Relaxed surfaces of CuIn2SbF14 (P-1)

Miller indices refer to the conventional cell with roughly a = 5.5 Å, b = 5.3 Å, c = 18.6 Å, alpha = 91.0°, beta = 96.5°, gamma = 90.0°. A slab's termination, or an adsorbate's site, needn't be the most stable one. Unless it was free, the lattice is the bulk crystal's, which may come from another functional.

A (001) slab (2 Cu, 28 F, 4 In and 2 Sb atoms), relaxed in r2SCAN+rVV10:
36
Lattice="5.2313 0 0 0.036 5.4488 0 0 0 31.1552" pbc="T T F"
F 4.373 4.83 7.234
F 2.939 1.84 7.259
Sb 3.756 0.666 8.432
F 0.133 1.598 8.489
F 2.216 5.22 8.874
F 4.538 4.973 9.92
F 3.292 1.906 9.954
F 0.845 1.363 11.401
F 1.744 4.056 11.37
In 2.609 2.277 11.901
In 5.244 5.025 11.895
F 4.383 3.225 12.351
F 3.436 0.484 12.457
F 1.981 2.706 13.841
F 0.679 5.4 13.837
F 3.985 1.416 15.138
F 3.901 4.138 15.154
Cu 0 0 15.578
Cu 2.634 2.724 15.578
F 1.366 1.311 16.001
F 1.283 4.033 16.017
F 4.588 0.049 17.318
F 3.286 2.742 17.314
F 1.832 4.965 18.698
F 0.884 2.224 18.804
In 0.023 0.424 19.26
In 2.658 3.171 19.255
F 3.523 1.392 19.786
F 4.422 4.086 19.754
F 0.729 0.476 21.235
F 1.976 3.543 21.201
F 3.051 0.229 22.281
F 5.134 3.851 22.666
Sb 1.511 4.783 22.723
F 0.894 0.618 23.921
F 2.328 3.609 23.896

A (001) slab (4 Cu, 56 F, 8 In and 4 Sb atoms), relaxed in r2SCAN+rVV10 with the first 42 atoms held:
72
Lattice="5.2313 0 0 0.036 5.4488 0 0 0 49.5747" pbc="T T F"
F 3.974 1.404 15.162
F 3.912 4.126 15.192
Cu 0 0 15.578
Cu 2.634 2.724 15.578
F 1.355 1.323 15.963
F 1.293 4.045 15.993
F 4.641 0.051 17.333
F 3.227 2.716 17.333
F 1.83 4.867 18.765
F 0.901 2.129 18.889
In 0.03 0.337 19.303
In 2.664 3.078 19.31
F 4.43 3.997 19.738
F 3.538 1.307 19.833
F 0.703 0.336 21.292
F 2.055 3.475 21.279
F 2.946 0.162 22.492
F 5.108 3.649 22.586
Sb 1.43 4.64 22.796
F 0.661 0.401 23.981
F 2.217 3.468 23.985
F 3.277 0.446 25.589
F 4.834 3.514 25.594
Sb 4.1 4.724 26.778
F 0.386 0.265 26.989
F 2.549 3.752 27.082
F 3.439 0.44 28.296
F 4.792 3.578 28.282
F 1.957 2.608 29.742
F 1.1 5.367 29.837
In 2.83 0.836 30.265
In 0.234 3.578 30.272
F 4.594 1.786 30.686
F 3.701 4.497 30.809
F 2.267 1.199 32.242
F 0.853 3.864 32.242
F 4.139 2.592 33.612
F 4.237 5.319 33.582
Cu 2.861 1.19 33.997
Cu 0.263 3.915 33.997
F 1.52 2.511 34.413
F 1.618 5.238 34.383
F 2.942 1.854 7.246
F 4.375 4.844 7.219
Sb 3.759 0.68 8.418
F 0.137 1.61 8.474
F 2.219 5.234 8.86
F 3.297 1.919 9.941
F 4.541 4.986 9.905
F 0.848 1.376 11.391
F 1.746 4.069 11.356
In 2.613 2.291 11.887
In 5.245 5.037 11.88
F 4.388 3.236 12.337
F 3.436 0.495 12.443
F 2.006 2.724 13.831
F 0.658 5.404 13.828
F 3.488 1.19 35.744
F 4.873 3.959 35.747
F 2.059 3.42 37.131
F 1.106 0.678 37.237
In 2.881 1.624 37.688
In 0.285 4.326 37.695
F 4.646 2.539 38.184
F 3.784 5.295 38.218
F 2.198 1.996 39.634
F 0.989 4.378 39.67
F 3.311 4.129 40.714
F 0.126 2.304 41.1
Sb 1.735 3.235 41.157
F 2.553 2.061 42.329
F 1.156 4.52 42.356
